Relaxed structures from a DFT study of CHCHCHCHCH adsorbed on Ru(10-11)

They can include metastable forms and reference structures, such as a clean host or a free molecule. Learned potentials proposed many of the starting structures, and made any amorphous part.

A slab (C5H5Ru56), relaxed in rev-vdW-DF2 with the first 28 atoms held:
66
Lattice="9.7555 0 0 -4.8777 9.4871 0 0 0 22.5" pbc="T T F"
Ru 3.493 0 6
Ru 8.371 1.355 6
Ru 3.493 2.711 6
Ru -1.385 4.066 6
Ru 3.493 5.421 6
Ru -1.385 6.777 6
Ru 3.493 8.132 6
Ru 0.866 0 6.343
Ru 5.743 1.355 6.343
Ru 0.866 2.711 6.343
Ru 5.744 4.066 6.343
Ru 0.866 5.421 6.343
Ru 5.744 6.777 6.343
Ru 0.866 8.132 6.343
Ru 7.241 0 8.058
Ru 2.363 1.355 8.058
Ru 7.241 2.711 8.058
Ru 2.363 4.066 8.058
Ru -2.515 5.421 8.058
Ru 2.363 6.777 8.058
Ru -2.515 8.132 8.058
Ru 4.614 0 8.401
Ru -0.264 1.355 8.401
Ru 4.614 2.711 8.401
Ru -0.264 4.066 8.401
Ru 4.614 5.421 8.401
Ru -0.264 6.777 8.401
Ru 4.614 8.132 8.401
Ru 1.216 0.008 10.147
Ru 6.104 1.359 10.15
Ru 1.23 2.726 10.136
Ru 1.227 5.418 10.125
Ru 6.102 6.791 10.147
Ru 1.207 8.136 10.145
Ru 6.106 4.074 10.17
Ru 8.351 0.01 10.487
Ru 3.475 1.363 10.497
Ru 8.355 2.695 10.462
Ru 3.49 4.064 10.484
Ru -1.403 5.442 10.468
Ru 3.483 6.766 10.485
Ru -1.419 8.143 10.496
Ru 0.152 1.374 12.139
Ru 0.118 4.069 12.133
Ru 0.127 6.777 12.135
Ru 4.985 8.175 12.145
Ru 0.135 9.471 12.136
Ru 5.047 2.675 12.191
Ru 5.02 5.43 12.286
Ru 7.276 1.304 12.424
Ru 2.329 8.135 12.409
Ru -2.542 9.486 12.418
Ru 2.323 2.712 12.469
Ru 7.318 4.045 12.501
Ru 2.324 5.501 12.456
Ru -2.516 6.828 12.463
C 3.636 4.706 13.761
C 6.287 5.303 13.894
C 3.987 3.311 14.043
C 5.38 2.971 14.337
C 6.415 4.002 14.495
H -3.042 6.171 14.474
H 3.251 2.668 14.588
H 3.399 5.336 14.651
H 5.55 2.039 14.886
H 7.144 3.847 15.3

A slab (C5H5Ru56), relaxed in rev-vdW-DF2 with the first 28 atoms held:
66
Lattice="9.7555 0 0 -4.8777 9.4871 0 0 0 22.5" pbc="T T F"
Ru 3.493 0 6
Ru 8.371 1.355 6
Ru 3.493 2.711 6
Ru -1.385 4.066 6
Ru 3.493 5.421 6
Ru -1.385 6.777 6
Ru 3.493 8.132 6
Ru 0.866 0 6.343
Ru 5.743 1.355 6.343
Ru 0.866 2.711 6.343
Ru 5.744 4.066 6.343
Ru 0.866 5.421 6.343
Ru 5.744 6.777 6.343
Ru 0.866 8.132 6.343
Ru 7.241 0 8.058
Ru 2.363 1.355 8.058
Ru 7.241 2.711 8.058
Ru 2.363 4.066 8.058
Ru -2.515 5.421 8.058
Ru 2.363 6.777 8.058
Ru -2.515 8.132 8.058
Ru 4.614 0 8.401
Ru -0.264 1.355 8.401
Ru 4.614 2.711 8.401
Ru -0.264 4.066 8.401
Ru 4.614 5.421 8.401
Ru -0.264 6.777 8.401
Ru 4.614 8.132 8.401
Ru 1.217 0.007 10.134
Ru 1.218 2.717 10.146
Ru 6.099 6.782 10.145
Ru 6.099 1.364 10.155
Ru 6.085 4.077 10.162
Ru 1.207 5.423 10.158
Ru 1.222 8.134 10.155
Ru 8.354 0.003 10.483
Ru 3.496 1.372 10.485
Ru 8.339 2.717 10.485
Ru 3.474 4.075 10.5
Ru -1.404 5.421 10.501
Ru 3.466 6.778 10.484
Ru -1.383 8.125 10.486
Ru 4.999 0.005 12.134
Ru 0.149 1.354 12.139
Ru 0.12 4.036 12.14
Ru 4.994 5.461 12.142
Ru 5.027 8.142 12.142
Ru 5.019 2.713 12.191
Ru 0.141 6.784 12.191
Ru 2.329 0.007 12.399
Ru 2.334 2.714 12.414
Ru -2.544 6.787 12.413
Ru 7.302 1.376 12.48
Ru 7.24 4.125 12.456
Ru 2.36 5.375 12.453
Ru 2.424 8.117 12.484
C 6.107 2.531 13.927
C 1.224 6.976 13.931
H 4.786 0.011 14.001
C 5.967 0.009 14.115
C 6.514 1.292 14.53
H 6.418 3.438 14.504
H 1.526 6.069 14.51
C 1.635 8.215 14.532
H 7.237 1.297 15.357
H 2.355 8.209 15.362

A slab (C5H5Ru56), relaxed in rev-vdW-DF2 with the first 28 atoms held:
66
Lattice="9.7555 0 0 -4.8777 9.4871 0 0 0 22.5" pbc="T T F"
Ru 3.493 0 6
Ru 8.371 1.355 6
Ru 3.493 2.711 6
Ru -1.385 4.066 6
Ru 3.493 5.421 6
Ru -1.385 6.777 6
Ru 3.493 8.132 6
Ru 0.866 0 6.343
Ru 5.743 1.355 6.343
Ru 0.866 2.711 6.343
Ru 5.744 4.066 6.343
Ru 0.866 5.421 6.343
Ru 5.744 6.777 6.343
Ru 0.866 8.132 6.343
Ru 7.241 0 8.058
Ru 2.363 1.355 8.058
Ru 7.241 2.711 8.058
Ru 2.363 4.066 8.058
Ru -2.515 5.421 8.058
Ru 2.363 6.777 8.058
Ru -2.515 8.132 8.058
Ru 4.614 0 8.401
Ru -0.264 1.355 8.401
Ru 4.614 2.711 8.401
Ru -0.264 4.066 8.401
Ru 4.614 5.421 8.401
Ru -0.264 6.777 8.401
Ru 4.614 8.132 8.401
Ru 1.238 5.423 10.146
Ru 6.113 6.789 10.138
Ru -3.652 9.48 10.145
Ru 6.104 1.36 10.153
Ru 1.218 2.718 10.151
Ru 6.106 4.077 10.156
Ru 1.236 8.14 10.175
Ru 8.348 0.011 10.471
Ru 3.482 1.35 10.49
Ru 8.346 2.715 10.485
Ru 3.48 4.056 10.474
Ru -1.373 5.448 10.498
Ru 3.468 6.765 10.461
Ru -1.394 8.139 10.485
Ru 0.133 1.349 12.133
Ru 5.006 2.727 12.141
Ru 0.152 4.063 12.139
Ru 5.045 5.418 12.114
Ru 5.005 8.14 12.1
Ru 5.021 0.032 12.188
Ru 0.153 6.792 12.205
Ru 7.243 1.391 12.427
Ru 2.339 2.7 12.424
Ru 7.234 4.062 12.43
Ru 2.328 0.069 12.493
Ru 2.399 5.344 12.508
Ru -2.538 6.712 12.493
Ru 2.448 8.153 12.513
C -1.935 8.131 13.863
C -0.479 8.145 13.885
C 2.876 6.637 14.02
H 0.038 9.202 14.036
C 0.427 7.112 14.321
H 3.86 6.65 14.509
C 1.849 7.478 14.529
H -2.507 8.097 14.808
H 0.018 6.243 14.854
H 2.079 8.202 15.327

A slab (C5H5Ru56), relaxed in rev-vdW-DF2 with the first 28 atoms held:
66
Lattice="9.7555 0 0 -4.8777 9.4871 0 0 0 22.5" pbc="T T F"
Ru 3.493 0 6
Ru 8.371 1.355 6
Ru 3.493 2.711 6
Ru -1.385 4.066 6
Ru 3.493 5.421 6
Ru -1.385 6.777 6
Ru 3.493 8.132 6
Ru 0.866 0 6.343
Ru 5.743 1.355 6.343
Ru 0.866 2.711 6.343
Ru 5.744 4.066 6.343
Ru 0.866 5.421 6.343
Ru 5.744 6.777 6.343
Ru 0.866 8.132 6.343
Ru 7.241 0 8.058
Ru 2.363 1.355 8.058
Ru 7.241 2.711 8.058
Ru 2.363 4.066 8.058
Ru -2.515 5.421 8.058
Ru 2.363 6.777 8.058
Ru -2.515 8.132 8.058
Ru 4.614 0 8.401
Ru -0.264 1.355 8.401
Ru 4.614 2.711 8.401
Ru -0.264 4.066 8.401
Ru 4.614 5.421 8.401
Ru -0.264 6.777 8.401
Ru 4.614 8.132 8.401
Ru 6.105 1.357 10.145
Ru 1.231 8.138 10.128
Ru 1.248 0.002 10.161
Ru 1.214 2.722 10.162
Ru 6.09 4.072 10.157
Ru 1.223 5.432 10.152
Ru 6.112 6.786 10.181
Ru -1.389 8.114 10.442
Ru 3.478 1.368 10.48
Ru 8.357 2.715 10.486
Ru 3.47 4.062 10.498
Ru -1.409 5.423 10.479
Ru 3.501 6.793 10.493
Ru 3.509 9.484 10.482
Ru 5.017 0.005 12.119
Ru 5.012 2.698 12.147
Ru 0.116 4.108 12.142
Ru 4.998 5.399 12.147
Ru 0.14 6.775 12.129
Ru 0.143 1.375 12.175
Ru 4.976 8.128 12.21
Ru 7.205 1.362 12.412
Ru 2.362 2.772 12.436
Ru 7.215 4.055 12.425
Ru 2.343 5.449 12.425
Ru 2.307 8.139 12.397
Ru 2.434 0.089 12.539
Ru -2.482 6.742 12.513
C 1.205 0.953 13.932
C -2.019 8.184 14.006
C 0.151 0.004 14.237
C 5.249 8.06 14.36
C -3.16 7.499 14.511
H -1.063 8.118 14.538
H 8.973 0.367 14.693
H 1.441 1.736 14.676
H 4.442 7.502 14.847
H -3.047 6.712 15.268

A slab (C5H5Ru56), relaxed in rev-vdW-DF2 with the first 28 atoms held:
66
Lattice="9.7555 0 0 -4.8777 9.4871 0 0 0 22.5" pbc="T T F"
Ru 3.493 0 6
Ru 8.371 1.355 6
Ru 3.493 2.711 6
Ru -1.385 4.066 6
Ru 3.493 5.421 6
Ru -1.385 6.777 6
Ru 3.493 8.132 6
Ru 0.866 0 6.343
Ru 5.743 1.355 6.343
Ru 0.866 2.711 6.343
Ru 5.744 4.066 6.343
Ru 0.866 5.421 6.343
Ru 5.744 6.777 6.343
Ru 0.866 8.132 6.343
Ru 7.241 0 8.058
Ru 2.363 1.355 8.058
Ru 7.241 2.711 8.058
Ru 2.363 4.066 8.058
Ru -2.515 5.421 8.058
Ru 2.363 6.777 8.058
Ru -2.515 8.132 8.058
Ru 4.614 0 8.401
Ru -0.264 1.355 8.401
Ru 4.614 2.711 8.401
Ru -0.264 4.066 8.401
Ru 4.614 5.421 8.401
Ru -0.264 6.777 8.401
Ru 4.614 8.132 8.401
Ru 6.102 4.083 10.141
Ru 6.12 6.781 10.127
Ru -3.652 9.482 10.143
Ru 6.097 1.362 10.152
Ru 1.22 2.718 10.152
Ru 1.229 5.429 10.156
Ru 1.225 8.136 10.157
Ru 8.35 0.012 10.472
Ru 3.473 1.345 10.493
Ru -1.405 2.732 10.495
Ru 3.468 4.065 10.47
Ru -1.39 5.428 10.502
Ru 3.473 6.784 10.456
Ru -1.392 8.132 10.502
Ru 0.14 1.351 12.131
Ru 5.02 2.724 12.13
Ru 5.012 5.439 12.102
Ru 5.012 8.121 12.101
Ru 5.037 0.028 12.183
Ru 0.157 4.053 12.188
Ru 0.155 6.783 12.246
Ru 7.233 1.369 12.422
Ru 2.356 2.711 12.418
Ru 2.425 5.411 12.419
Ru 2.423 8.158 12.418
Ru 2.354 0.077 12.507
Ru 7.228 4.003 12.504
Ru -2.555 6.784 12.581
C -1.883 5.361 13.909
C -1.881 8.203 13.912
C -0.435 5.508 14.105
C -0.434 8.051 14.107
C 0.205 6.779 14.378
H 0.12 4.638 14.516
H 0.123 8.92 14.518
H -2.493 5.199 14.82
H -2.491 8.374 14.822
H 1.173 6.778 14.891
